Relaxed point defects in BaSr2Sc2O5Cu2Se2 (I4/mmm)

Each is one defect in a periodic cell, named by the atoms that it adds and removes. Nearby atoms may have rearranged, and its site needn't be the most stable one. Unless it was free, the lattice is the bulk crystal's, which may come from another functional.

Sr in place of one Se atom (Ba9Cu18O45Sc18Se17Sr19, charge +1, atomic moments summing to 0.6 μB), relaxed in r2SCAN:
126
Lattice="12.3779 0 0 0 12.3779 0 6.1889 6.1889 13.3715" pbc="T T T"
O 4.053 0.011 0.024
O 0.011 4.048 0.024
O 12.365 8.323 0.025
O 8.328 12.365 0.024
Sc 12.381 12.374 1.806
Sc 12.381 4.101 2.033
Sc 4.153 4.154 1.981
Sc 8.229 4.152 1.977
Sc 4.147 8.233 1.984
Sc 8.228 8.229 1.985
Sc 12.376 8.274 2.035
Sc 4.104 12.38 2.033
Sc 8.277 12.375 2.035
O 4.142 2.073 2.27
O 8.243 2.069 2.26
O 2.072 4.136 2.272
O 6.191 4.13 2.291
O 10.311 4.138 2.263
O 4.13 6.192 2.29
O 8.252 6.189 2.29
O 12.377 6.187 2.261
O 2.065 8.243 2.262
O 10.308 8.241 2.272
O 6.188 8.253 2.289
O 4.137 10.314 2.265
O 8.247 10.308 2.273
O 6.191 12.376 2.26
O 12.38 1.993 2.495
O 12.371 10.384 2.484
O 1.995 12.383 2.485
O 10.385 12.375 2.494
Sr 6.196 2.057 3.784
Sr 2.224 2.214 3.784
Sr 10.162 2.216 3.791
Sr 2.055 6.196 3.785
Sr 6.19 6.192 3.796
Sr 10.323 6.187 3.787
Sr 2.197 10.18 3.798
Sr 10.17 10.161 3.791
Sr 6.188 10.324 3.787
Sr 12.347 12.425 4.473
Se 8.244 4.143 5.283
Se 12.392 4.082 5.288
Se 4.151 4.155 5.286
Se 4.137 8.243 5.274
Se 8.228 8.231 5.269
Se 12.375 8.282 5.283
Se 4.097 12.398 5.288
Se 8.302 12.377 5.291
Cu 6.211 4.108 6.73
Cu 10.351 4.145 6.706
Cu 14.446 4.161 6.725
Cu 4.113 6.216 6.733
Cu 8.263 6.193 6.718
Cu 12.371 6.193 6.67
Cu 10.314 8.183 6.7
Cu 14.429 8.232 6.712
Cu 6.18 8.252 6.71
Cu 4.143 10.345 6.703
Cu 8.199 10.317 6.706
Cu 12.469 10.544 6.686
Cu 14.218 12.282 6.685
Cu 6.191 12.373 6.673
Cu 10.57 12.448 6.727
Cu 12.319 14.208 6.742
Cu 8.233 14.427 6.713
Cu 4.177 14.452 6.722
Se 6.189 6.186 8.145
Se 10.315 10.305 8.087
Se 14.446 14.431 8.105
Se 10.32 6.184 8.163
Se 14.424 6.187 8.161
Se 14.507 10.247 8.224
Se 6.188 10.317 8.155
Se 6.194 14.427 8.167
Se 10.249 14.509 8.229
Sr 12.377 12.373 9.545
Sr 12.372 8.246 9.588
Sr 16.503 8.247 9.577
Sr 8.261 8.262 9.559
Sr 8.247 12.372 9.59
Sr 16.506 12.373 9.594
Sr 8.247 16.504 9.581
Sr 12.374 16.505 9.596
Sr 16.488 16.488 9.564
O 8.252 6.194 11.064
O 12.375 6.189 11.141
O 16.497 6.183 11.061
O 14.442 8.24 11.133
O 6.191 8.253 11.061
O 10.305 8.252 11.101
O 8.252 10.306 11.1
O 12.374 10.312 11.066
O 16.51 10.304 11.134
O 6.187 12.374 11.141
O 10.311 12.374 11.068
O 14.438 12.376 11.07
O 8.24 14.442 11.137
O 12.377 14.439 11.071
O 16.499 14.442 11.102
O 6.18 16.498 11.064
O 10.304 16.51 11.138
O 14.441 16.499 11.101
Sc 6.185 6.186 11.253
Sc 10.323 10.323 11.331
Sc 14.433 10.317 11.321
Sc 10.316 14.434 11.322
Sc 14.43 14.429 11.334
Sc 10.307 6.19 11.363
Sc 14.443 6.183 11.362
Sc 6.19 10.307 11.363
Sc 6.183 14.443 11.362
O 6.185 6.189 13.271
Ba 8.299 8.297 13.279
Ba 16.453 8.302 13.278
Ba 12.376 12.379 13.303
Ba 8.302 16.453 13.281
Ba 16.456 16.454 13.269
Ba 12.383 8.24 13.368
O 10.327 10.328 13.353
O 14.421 10.332 13.351
Ba 8.24 12.383 13.369
Ba 16.514 12.369 13.365
O 10.329 14.423 13.355
O 14.428 14.428 13.356
Ba 12.369 16.513 13.365

Sr in place of one Se atom (Ba9Cu18O45Sc18Se17Sr19, charge +3, atomic moments summing to 0.3 μB), loosely relaxed in r2SCAN:
126
Lattice="12.3779 0 0 0 12.3779 0 6.1889 6.1889 13.3715" pbc="T T T"
Ba 6.19 2.045 0.016
Ba 2.044 6.187 0.018
Ba 6.189 6.188 0.045
Ba 10.334 6.185 0.01
Ba 6.189 10.333 0.012
Sc 4.131 4.128 1.99
Sc 8.248 4.129 1.988
Sc 12.379 4.118 1.992
Sc 4.13 8.247 1.99
Sc 8.248 8.246 1.987
Sc 12.379 8.254 1.992
Sc 4.12 12.377 1.994
Sc 8.256 12.377 1.991
Sc 12.377 12.376 2.009
O 12.378 6.187 2.234
O 6.189 12.374 2.234
O 4.133 2.066 2.257
O 8.248 2.067 2.252
O 12.377 2.058 2.329
O 2.068 4.129 2.256
O 6.19 4.136 2.268
O 10.311 4.131 2.253
O 4.139 6.188 2.266
O 8.243 6.188 2.264
O 2.068 8.246 2.253
O 6.189 8.24 2.263
O 10.311 8.245 2.251
O 4.132 10.31 2.254
O 8.249 10.309 2.251
O 12.376 10.315 2.326
O 2.06 12.374 2.328
O 10.317 12.373 2.327
Sr 2.105 2.101 3.716
Sr 6.191 2.093 3.719
Sr 10.271 2.103 3.714
Sr 2.095 6.19 3.718
Sr 10.282 6.19 3.72
Sr 2.103 10.27 3.717
Sr 6.191 10.28 3.719
Sr 10.272 10.269 3.718
Sr 6.192 6.191 3.771
Se 12.375 4.232 5.086
Se 12.374 8.144 5.084
Se 4.232 12.373 5.091
Se 8.146 12.375 5.082
Se 4.129 4.128 5.229
Se 8.252 4.129 5.226
Se 4.131 8.25 5.226
Se 8.25 8.249 5.224
Sr 12.362 12.375 6.431
Cu 10.263 4.309 6.633
Cu 14.498 4.305 6.631
Cu 10.256 8.09 6.632
Cu 14.498 8.085 6.624
Cu 4.306 10.262 6.632
Cu 8.09 10.252 6.636
Cu 4.305 14.492 6.626
Cu 8.084 14.499 6.626
Cu 6.192 4.148 6.676
Cu 4.149 6.191 6.677
Cu 8.223 6.19 6.676
Cu 12.376 6.19 6.694
Cu 6.191 8.222 6.677
Cu 6.201 12.371 6.699
Cu 12.385 9.49 6.927
Cu 9.48 12.388 6.935
Cu 15.243 12.38 6.922
Cu 12.383 15.256 6.926
Se 10.372 10.374 7.986
Se 14.391 10.367 7.989
Se 10.366 14.397 7.992
Se 14.393 14.394 7.988
Se 6.189 6.187 8.114
Se 10.324 6.195 8.155
Se 14.424 6.194 8.155
Se 6.194 10.323 8.156
Se 6.193 14.425 8.155
Sr 8.242 8.241 9.585
Sr 16.512 8.241 9.585
Sr 8.242 16.513 9.587
Sr 16.513 16.514 9.587
Sr 12.375 8.208 9.689
Sr 8.209 12.376 9.694
Sr 16.547 12.375 9.69
Sr 12.375 16.549 9.691
Sr 12.377 12.379 9.794
O 8.246 6.19 11.065
O 12.377 6.19 11.143
O 16.508 6.19 11.066
O 6.188 8.245 11.065
O 10.302 8.253 11.06
O 14.449 8.253 11.058
O 8.253 10.302 11.061
O 12.378 10.298 11.081
O 16.502 10.301 11.056
O 6.188 12.377 11.142
O 10.297 12.378 11.084
O 14.457 12.378 11.081
O 8.252 14.45 11.061
O 12.378 14.458 11.083
O 16.502 14.451 11.059
O 6.188 16.507 11.066
O 10.302 16.502 11.058
O 14.45 16.502 11.059
Sc 6.188 6.188 11.358
Sc 10.292 6.188 11.368
Sc 14.463 6.188 11.367
Sc 6.188 10.291 11.368
Sc 10.309 10.308 11.377
Sc 14.448 10.308 11.375
Sc 10.308 14.449 11.376
Sc 14.449 14.448 11.376
Sc 6.187 14.463 11.368
O 6.189 6.188 13.37
O 10.276 6.188 13.364
O 14.479 6.188 13.362
Ba 8.248 8.247 13.367
Ba 16.507 8.248 13.363
O 6.189 10.273 13.363
O 10.316 10.314 13.362
O 14.441 10.314 13.361
O 10.314 14.441 13.362
O 14.442 14.439 13.361
O 6.189 14.477 13.363
Ba 8.247 16.507 13.362
Ba 16.508 16.508 13.359

Sr in place of one Se atom (Ba9Cu18O45Sc18Se17Sr19, charge -1, atomic moments summing to 0.6 μB), loosely relaxed in r2SCAN:
126
Lattice="12.3779 0 0 0 12.3779 0 6.1889 6.1889 13.3715" pbc="T T T"
O 4.101 0.004 0.004
O 8.227 4.146 0.005
O 12.378 4.072 0.008
O 8.224 8.233 0
O 12.373 8.301 0.001
O 8.328 12.377 0.052
Sc 12.368 12.378 1.807
Sc 4.135 4.148 1.993
Sc 12.363 4.131 2.003
Sc 8.198 4.166 1.983
Sc 4.137 8.229 1.988
Sc 8.196 8.212 1.979
Sc 12.361 8.245 1.995
Sc 4.138 12.379 2.004
Sc 8.279 12.376 2.059
O 4.147 2.068 2.239
O 2.047 4.149 2.231
O 10.284 4.165 2.241
O 12.365 6.189 2.246
O 2.048 8.222 2.221
O 10.283 8.209 2.24
O 4.153 10.312 2.233
O 8.231 2.086 2.271
O 6.169 4.132 2.311
O 4.114 6.189 2.308
O 8.207 6.189 2.314
O 6.169 8.246 2.312
O 8.228 10.291 2.271
O 2.008 12.381 2.302
O 6.203 12.38 2.269
O 12.319 2.014 2.41
O 12.318 10.361 2.399
O 10.359 12.378 2.448
Sr 2.121 10.238 3.64
Sr 2.118 2.138 3.661
Sr 10.147 10.076 3.741
Sr 6.179 2.06 3.818
Sr 10.151 2.3 3.752
Sr 2.039 6.19 3.798
Sr 6.157 6.189 3.817
Sr 10.29 6.187 3.783
Sr 6.175 10.324 3.821
Sr 11.93 12.365 4.561
Se 8.496 12.377 5.234
Se 4.101 4.101 5.311
Se 8.206 4.14 5.302
Se 12.302 4.13 5.26
Se 8.203 8.243 5.284
Se 12.288 8.238 5.265
Se 4.097 8.279 5.307
Se 4.343 12.392 5.363
Cu 14.24 12.375 6.095
Cu 3.251 10.392 6.381
Cu 12.96 10.436 6.442
Cu 3.281 14.363 6.406
Cu 12.885 14.283 6.496
Cu 10.285 4.13 6.731
Cu 14.327 4.136 6.71
Cu 4.15 6.193 6.697
Cu 8.32 6.206 6.72
Cu 12.373 6.186 6.67
Cu 10.266 8.231 6.723
Cu 14.338 8.226 6.722
Cu 6.135 8.277 6.748
Cu 8.26 10.384 6.749
Cu 6.469 12.38 6.698
Cu 8.25 14.368 6.741
Cu 6.137 4.087 6.756
Cu 11.019 12.393 7.123
Se 6.22 6.188 8.14
Se 14.436 6.186 8.148
Se 10.334 6.187 8.184
Se 6.225 10.318 8.16
Se 10.309 10.28 8.176
Se 6.224 14.433 8.174
Se 10.292 14.492 8.206
Se 14.452 10.199 8.477
Se 14.451 14.558 8.459
Sr 16.512 12.374 9.523
Sr 12.38 8.248 9.614
Sr 8.263 8.284 9.564
Sr 16.514 8.258 9.569
Sr 8.274 12.375 9.58
Sr 12.464 12.376 9.597
Sr 8.261 16.477 9.563
Sr 12.377 16.509 9.613
Sr 16.513 16.496 9.563
O 16.505 6.186 11.043
O 8.261 6.189 11.076
O 12.387 6.188 11.129
O 6.205 8.254 11.061
O 10.308 8.252 11.127
O 12.383 10.31 11.144
O 6.191 12.375 11.108
O 10.339 12.377 11.086
O 12.384 14.445 11.135
O 6.202 16.502 11.065
O 10.309 16.508 11.136
O 14.457 8.234 11.218
O 8.263 10.314 11.167
O 16.524 10.305 11.163
O 14.47 12.378 11.156
O 8.261 14.442 11.17
O 16.522 14.452 11.155
O 14.457 16.521 11.214
Sc 6.192 6.19 11.253
Sc 6.2 10.315 11.344
Sc 10.331 10.326 11.335
Sc 14.45 10.308 11.337
Sc 6.199 14.438 11.338
Sc 10.329 14.43 11.329
Sc 14.449 14.446 11.335
Sc 10.318 6.192 11.355
Sc 14.456 6.189 11.396
O 6.156 6.191 13.263
Ba 8.297 8.288 13.256
Ba 16.464 8.298 13.285
Ba 8.245 12.381 13.347
Ba 12.376 12.378 13.302
Ba 16.498 12.378 13.322
Ba 8.294 16.465 13.256
Ba 16.466 16.454 13.289
Ba 12.391 8.249 13.364
O 10.327 10.335 13.367
O 10.331 14.42 13.363
Ba 12.388 16.507 13.366

Sr in place of one Cu atom (Ba9Cu17O45Sc18Se18Sr19, charge +1), loosely relaxed in r2SCAN:
126
Lattice="12.3779 0 0 0 12.3779 0 6.1889 6.1889 13.3715" pbc="T T T"
O 0.002 0.033 0.007
O 4.125 0 -0.001
O 4.127 4.128 0.002
O 8.253 4.13 -0.001
O 12.379 4.092 0.006
Ba 6.188 6.188 0.01
Ba 6.189 10.319 0.007
Sc 4.134 4.138 2.004
Sc 8.249 4.139 2.002
Sc 12.379 4.129 2.014
Sc 4.141 8.253 1.993
Sc 8.243 8.254 1.99
Sc 12.38 8.252 1.992
Sc 4.134 12.368 2.001
Sc 8.249 12.368 1.998
Sc 12.38 12.372 2.016
O 12.381 6.193 2.236
O 12.382 10.31 2.234
O 4.133 2.064 2.271
O 8.252 2.065 2.267
O 12.381 2.062 2.348
O 2.07 4.125 2.286
O 6.192 4.131 2.282
O 10.311 4.125 2.286
O 4.14 6.195 2.278
O 8.242 6.196 2.276
O 2.073 8.251 2.256
O 6.192 8.254 2.301
O 10.31 8.252 2.256
O 4.14 10.312 2.276
O 8.242 10.313 2.272
O 2.071 12.381 2.284
O 6.192 12.374 2.279
O 10.311 12.381 2.282
Sr 2.116 2.064 3.712
Sr 6.193 2.064 3.746
Sr 10.266 2.064 3.707
Sr 2.085 6.221 3.744
Sr 10.296 6.221 3.741
Sr 2.083 10.283 3.742
Sr 10.297 10.285 3.74
Sr 6.189 6.201 3.783
Sr 6.191 10.306 3.782
Se 4.148 4.117 5.217
Se 8.234 4.122 5.212
Se 12.382 4.385 5.163
Se 12.38 8.251 5.197
Se 12.38 12.153 5.169
Se 4.155 12.383 5.204
Se 8.226 12.384 5.207
Se 4.116 8.254 5.268
Se 8.258 8.253 5.266
Cu 4.299 14.418 6.631
Cu 8.097 14.429 6.63
Cu 6.192 4.123 6.672
Cu 10.16 4.321 6.666
Cu 14.59 4.328 6.665
Cu 4.149 6.194 6.684
Cu 8.22 6.193 6.688
Cu 12.384 6.332 6.745
Cu 6.185 8.221 6.687
Cu 10.351 8.224 6.68
Cu 14.403 8.226 6.685
Cu 12.383 10.2 6.74
Cu 4.16 10.337 6.683
Cu 8.217 10.332 6.682
Cu 10.15 12.187 6.683
Cu 14.603 12.183 6.678
Cu 6.19 12.388 6.692
Sr 12.38 14.43 6.683
Se 6.184 6.174 8.132
Se 6.189 10.316 8.121
Se 10.319 6.21 8.161
Se 14.439 6.212 8.168
Se 10.313 10.276 8.154
Se 14.444 10.281 8.158
Se 6.193 14.444 8.178
Se 10.071 14.439 8.192
Se 14.7 14.436 8.189
Sr 8.242 8.251 9.587
Sr 12.377 8.252 9.619
Sr 16.514 8.251 9.587
Sr 8.223 12.36 9.623
Sr 16.533 12.359 9.622
Sr 8.224 16.518 9.623
Sr 16.531 16.518 9.62
Sr 12.378 12.326 9.658
Sr 12.375 16.551 9.659
O 12.377 14.44 11.02
O 8.249 6.199 11.094
O 12.378 6.193 11.1
O 16.509 6.199 11.094
O 6.189 8.252 11.073
O 10.31 8.252 11.088
O 14.443 8.251 11.089
O 8.249 10.305 11.094
O 12.378 10.311 11.101
O 16.508 10.304 11.092
O 6.188 12.37 11.113
O 10.315 12.372 11.085
O 14.438 12.371 11.085
O 8.248 14.441 11.132
O 16.508 14.44 11.13
O 6.187 16.512 11.111
O 10.314 16.511 11.084
O 14.438 16.51 11.083
Sc 14.444 14.441 11.348
Sc 6.19 6.201 11.376
Sc 10.305 6.195 11.37
Sc 14.451 6.194 11.366
Sc 6.19 10.304 11.374
Sc 10.305 10.31 11.371
Sc 14.451 10.309 11.368
Sc 6.189 14.442 11.372
Sc 10.31 14.442 11.352
O 14.443 6.188 13.368
Ba 8.259 8.253 13.357
Ba 12.38 8.251 13.37
Ba 16.499 8.253 13.355
Ba 8.247 12.387 13.368
Ba 16.512 12.384 13.37
O 6.189 14.443 13.368
O 10.35 14.441 13.362
O 14.407 14.44 13.359
Ba 8.25 16.495 13.369
Ba 16.509 16.497 13.369

Sr in place of one Sc atom (Ba9Cu18O45Sc17Se18Sr19, charge -1), loosely relaxed in r2SCAN:
126
Lattice="12.3779 0 0 0 12.3779 0 6.1889 6.1889 13.3715" pbc="T T T"
Sc 4.137 4.136 1.99
Sc 8.241 4.137 1.986
Sc 12.377 4.167 2.003
Sc 4.137 8.242 1.987
Sc 8.242 8.242 1.983
Sc 12.377 8.206 2
Sc 4.166 12.377 2.003
Sc 8.21 12.377 2.001
Sr 12.374 12.375 2.111
O 4.172 2.09 2.249
O 8.203 2.091 2.247
O 2.091 4.171 2.246
O 10.288 4.171 2.245
O 2.09 8.2 2.249
O 10.288 8.201 2.248
O 4.172 10.288 2.25
O 8.203 10.288 2.249
O 6.189 4.148 2.29
O 4.15 6.189 2.288
O 8.226 6.19 2.291
O 6.189 8.226 2.291
O 12.381 6.187 2.372
O 6.188 12.379 2.366
O 12.38 2.27 2.485
O 12.379 10.103 2.484
O 2.269 12.377 2.486
O 10.104 12.378 2.493
Sr 2.099 2.1 3.8
Sr 6.186 2.08 3.78
Sr 10.278 2.101 3.797
Sr 2.08 6.184 3.781
Sr 6.186 6.186 3.773
Sr 10.3 6.185 3.775
Sr 2.099 10.277 3.796
Sr 6.187 10.3 3.776
Sr 10.278 10.277 3.794
Se 4.128 4.128 5.266
Se 8.253 4.126 5.263
Se 12.385 4.142 5.292
Se 12.385 8.235 5.287
Se 4.124 8.254 5.261
Se 8.252 8.252 5.264
Se 4.146 12.382 5.289
Se 8.238 12.382 5.29
Se 12.38 12.374 5.365
Cu 6.195 4.141 6.682
Cu 10.342 4.155 6.694
Cu 14.429 4.153 6.7
Cu 4.136 6.195 6.68
Cu 8.233 6.187 6.683
Cu 12.379 6.192 6.692
Cu 6.187 8.239 6.681
Cu 10.339 8.225 6.692
Cu 14.427 8.223 6.698
Cu 4.154 10.339 6.694
Cu 8.224 10.335 6.694
Cu 12.378 10.294 6.717
Cu 6.195 12.379 6.692
Cu 10.303 12.379 6.715
Cu 14.459 12.375 6.717
Cu 4.153 14.426 6.697
Cu 8.222 14.426 6.698
Cu 12.375 14.453 6.716
Se 6.184 6.189 8.123
Se 10.302 6.19 8.147
Se 6.189 10.303 8.149
Se 10.295 10.296 8.149
Se 10.296 14.457 8.149
Se 14.457 14.458 8.147
Se 14.451 6.189 8.153
Se 14.457 10.296 8.15
Se 6.188 14.453 8.151
Sr 12.376 8.248 9.577
Sr 8.255 8.257 9.564
Sr 16.49 8.259 9.561
Sr 8.246 12.378 9.578
Sr 12.377 12.378 9.557
Sr 16.501 12.378 9.573
Sr 8.256 16.493 9.561
Sr 12.376 16.504 9.575
Sr 16.491 16.492 9.557
O 8.266 6.185 11.022
O 16.483 6.185 11.018
O 6.182 8.268 11.021
O 6.182 16.483 11.023
O 12.374 6.187 11.063
O 10.31 8.254 11.087
O 14.437 8.254 11.089
O 8.253 10.313 11.088
O 12.374 10.315 11.054
O 16.497 10.314 11.091
O 6.183 12.374 11.057
O 10.313 12.375 11.057
O 14.437 12.376 11.055
O 8.253 14.441 11.088
O 12.374 14.44 11.054
O 16.498 14.441 11.089
O 10.31 16.499 11.088
O 14.439 16.499 11.089
Sc 6.186 6.187 11.247
Sc 10.311 6.189 11.337
Sc 14.437 6.189 11.335
Sc 6.187 10.314 11.336
Sc 10.316 10.317 11.334
Sc 14.432 10.318 11.33
Sc 6.187 14.436 11.334
Sc 10.316 14.435 11.331
Sc 14.432 14.434 11.328
O 6.185 6.191 13.181
O 10.304 6.187 13.348
O 14.449 6.188 13.345
Ba 8.247 8.247 13.328
Ba 16.503 8.247 13.329
O 6.187 10.309 13.347
O 10.334 10.333 13.345
O 14.417 10.334 13.342
O 6.188 14.443 13.344
O 10.333 14.422 13.343
O 14.419 14.421 13.34
Ba 8.248 16.501 13.333
Ba 16.503 16.502 13.331
Ba 12.375 8.264 13.359
Ba 8.265 12.377 13.355
Ba 12.377 12.378 13.359
Ba 16.486 12.378 13.359
Ba 12.376 16.488 13.36

Cu in place of one O atom (Ba9Cu19O44Sc18Se18Sr18, charge +1), loosely relaxed in r2SCAN:
126
Lattice="12.3779 0 0 0 12.3779 0 6.1889 6.1889 13.3715" pbc="T T T"
O 12.374 0.101 0.031
O 12.375 4.024 0.033
Sc 4.151 4.165 1.944
Sc 8.227 4.165 1.945
Sc 4.152 12.341 1.942
Sc 8.227 12.34 1.943
Sc 12.376 4.185 2.037
Sc 4.12 8.251 1.974
Sc 8.255 8.251 1.974
Sc 12.376 8.253 2
Sc 12.376 12.321 2.035
O 4.232 2.064 2.196
O 8.146 2.065 2.196
O 6.187 8.25 2.229
O 2.085 4.081 2.264
O 10.292 4.083 2.266
O 6.189 4.168 2.277
O 4.115 6.196 2.268
O 8.263 6.197 2.27
O 12.379 6.186 2.275
O 2.057 8.251 2.28
O 10.318 8.251 2.278
O 4.115 10.308 2.267
O 8.262 10.308 2.268
O 12.378 10.321 2.275
O 6.189 12.335 2.278
O 2.085 12.425 2.263
O 10.292 12.424 2.265
Sr 6.188 2.067 3.746
Cu 12.379 2.066 3.659
Sr 2.088 6.193 3.773
Sr 6.189 6.2 3.76
Sr 10.292 6.195 3.772
Sr 2.089 10.309 3.768
Sr 6.188 10.299 3.757
Sr 10.291 10.31 3.768
Sr 2.508 2.07 3.869
Sr 9.873 2.068 3.866
Se 12.389 4.139 5.175
Se 4.122 8.255 5.214
Se 8.257 8.261 5.215
Se 12.381 8.253 5.23
Se 12.388 12.354 5.151
Se 4.163 4.168 5.303
Se 8.234 4.175 5.304
Se 4.164 12.334 5.292
Se 8.228 12.332 5.292
Cu 12.377 14.407 6.567
Cu 6.204 4.132 6.713
Cu 10.43 4.171 6.671
Cu 14.36 4.162 6.672
Cu 12.373 6.217 6.716
Cu 4.15 6.283 6.699
Cu 8.219 6.293 6.7
Cu 6.19 8.226 6.676
Cu 10.343 8.23 6.684
Cu 14.423 8.219 6.688
Cu 4.151 10.247 6.7
Cu 8.218 10.246 6.705
Cu 12.378 10.306 6.716
Cu 14.349 12.347 6.663
Cu 6.202 12.4 6.72
Cu 10.433 12.353 6.663
Cu 4.245 14.422 6.708
Cu 8.131 14.423 6.701
Se 10.312 14.44 8.046
Se 14.444 14.434 8.05
Se 6.187 6.195 8.147
Se 10.303 6.191 8.118
Se 14.447 6.182 8.121
Se 6.186 10.305 8.136
Se 10.309 10.313 8.104
Se 14.447 10.309 8.104
Se 6.191 14.448 8.195
Sr 12.377 12.389 9.546
Sr 12.377 16.488 9.543
Sr 8.241 8.254 9.588
Sr 12.377 8.252 9.566
Sr 16.506 8.252 9.588
Sr 8.242 12.37 9.573
Sr 16.509 12.369 9.572
Sr 8.243 16.513 9.57
Sr 16.508 16.512 9.57
O 12.375 6.177 11.03
O 12.375 10.325 11.031
O 10.309 12.382 11.036
O 14.442 12.382 11.038
O 10.309 16.497 11.035
O 14.441 16.497 11.037
O 8.247 6.187 11.086
O 16.502 6.186 11.084
O 6.185 8.253 11.061
O 10.314 8.252 11.071
O 14.439 8.251 11.073
O 8.247 10.318 11.083
O 16.503 10.318 11.083
O 6.185 12.366 11.131
O 8.244 14.443 11.06
O 12.374 14.441 11.066
O 16.506 14.442 11.061
O 6.185 16.516 11.128
Sc 10.318 6.183 11.309
Sc 14.431 6.183 11.31
Sc 10.318 10.319 11.31
Sc 14.432 10.319 11.31
Sc 6.187 14.442 11.348
Sc 10.305 14.44 11.314
Sc 14.444 14.44 11.314
Sc 6.185 6.211 11.375
Sc 6.186 10.295 11.375
Ba 12.376 8.249 13.325
O 10.339 10.351 13.322
O 14.413 10.351 13.323
Ba 8.251 12.385 13.319
Ba 12.376 12.402 13.306
Ba 16.501 12.385 13.322
O 10.29 14.44 13.332
O 14.461 14.439 13.332
Ba 8.252 16.5 13.321
Ba 12.377 16.479 13.306
Ba 16.499 16.498 13.323
O 10.34 18.531 13.321
O 14.413 18.532 13.322
Ba 8.297 8.251 13.356
Ba 16.457 8.25 13.362
O 6.188 14.443 13.365

Cu in place of one O atom (Ba9Cu19O44Sc18Se18Sr18, charge +3), relaxed in r2SCAN:
126
Lattice="12.3779 0 0 0 12.3779 0 6.1889 6.1889 13.3715" pbc="T T T"
O 12.376 0.127 0.025
O 12.376 4.001 0.025
Sc 4.141 4.141 1.935
Sc 8.236 4.141 1.936
Sc 4.119 8.25 1.946
Sc 8.255 8.25 1.949
Sc 12.377 8.253 1.941
Sc 4.141 12.366 1.938
Sc 8.236 12.365 1.939
Sc 12.378 4.275 1.998
Sc 12.378 12.234 2
O 4.225 2.066 2.2
O 8.154 2.065 2.203
O 6.188 4.172 2.22
O 4.082 6.178 2.239
O 8.296 6.179 2.238
O 12.376 6.196 2.208
O 2.053 8.251 2.247
O 6.187 8.251 2.218
O 10.322 8.252 2.247
O 4.081 10.325 2.235
O 8.296 10.325 2.237
O 12.378 10.312 2.21
O 6.188 12.334 2.216
O 2.007 3.958 2.285
O 10.371 3.958 2.284
O 2.007 12.549 2.283
O 10.37 12.547 2.282
Sr 6.187 2.066 3.731
Sr 6.188 6.198 3.74
Sr 6.188 10.304 3.738
Sr 2.442 2.064 3.815
Sr 9.941 2.063 3.813
Sr 2.116 6.221 3.757
Sr 10.26 6.222 3.758
Sr 2.115 10.283 3.758
Sr 10.264 10.285 3.761
Se 12.375 4.294 5.122
Se 12.379 8.26 5.13
Se 12.394 12.224 5.144
Cu 12.379 14.448 5.11
Se 4.125 8.256 5.198
Se 8.25 8.255 5.197
Se 4.154 12.333 5.239
Se 4.142 4.158 5.27
Se 8.232 4.156 5.26
Se 8.242 12.339 5.253
Cu 10.414 4.113 6.639
Cu 14.34 4.115 6.643
Cu 4.309 14.405 6.624
Cu 8.081 14.41 6.624
Cu 6.193 4.145 6.679
Cu 4.161 6.28 6.679
Cu 8.21 6.276 6.665
Cu 6.187 8.234 6.67
Cu 10.338 8.238 6.678
Cu 14.42 8.227 6.685
Cu 4.155 10.242 6.677
Cu 8.212 10.246 6.67
Cu 6.189 12.375 6.681
Cu 10.43 12.398 6.665
Cu 14.4 12.388 6.662
Cu 12.381 6.494 6.815
Cu 12.382 10.027 6.824
Cu 12.377 14.448 7.41
Se 6.189 6.193 8.121
Se 10.309 6.165 8.072
Se 14.445 6.161 8.082
Se 6.187 10.31 8.11
Se 10.305 10.329 8.072
Se 14.448 10.326 8.08
Se 10.198 14.446 8.092
Se 14.56 14.444 8.087
Se 6.193 14.444 8.17
Sr 8.237 8.254 9.543
Sr 16.513 8.253 9.545
Sr 12.373 8.25 9.602
Sr 12.376 12.326 9.61
Sr 8.227 12.351 9.559
Sr 16.527 12.352 9.564
Sr 8.228 16.529 9.561
Sr 16.526 16.528 9.563
Sr 12.375 16.553 9.614
O 6.186 8.253 11.039
O 10.303 12.374 11.038
O 14.447 12.375 11.038
O 8.249 14.44 11.048
O 12.377 14.44 11.028
O 16.504 14.441 11.048
O 10.302 16.507 11.038
O 14.449 16.506 11.039
O 8.244 6.196 11.062
O 12.375 6.199 11.069
O 16.507 6.196 11.062
O 10.296 8.252 11.053
O 14.451 8.251 11.053
O 8.243 10.31 11.06
O 12.375 10.304 11.066
O 16.507 10.31 11.059
O 6.188 12.361 11.11
O 6.188 16.52 11.109
Sc 10.307 6.189 11.309
Sc 14.444 6.189 11.31
Sc 10.307 10.315 11.308
Sc 14.444 10.314 11.31
Sc 6.188 14.441 11.308
Sc 10.316 14.44 11.292
Sc 14.437 14.441 11.295
Sc 6.186 6.214 11.355
Sc 6.186 10.292 11.356
O 10.297 6.173 13.321
O 14.456 6.172 13.323
Ba 8.321 8.254 13.257
Ba 12.379 8.253 13.327
Ba 16.429 8.254 13.255
O 10.297 10.334 13.32
O 14.456 10.334 13.321
Ba 8.271 12.407 13.26
Ba 12.378 12.386 13.314
Ba 16.48 12.406 13.257
O 6.186 14.442 13.323
O 10.304 14.438 13.312
O 14.449 14.44 13.315
Ba 8.272 16.474 13.256
Ba 12.377 16.494 13.31
Ba 16.479 16.475 13.255
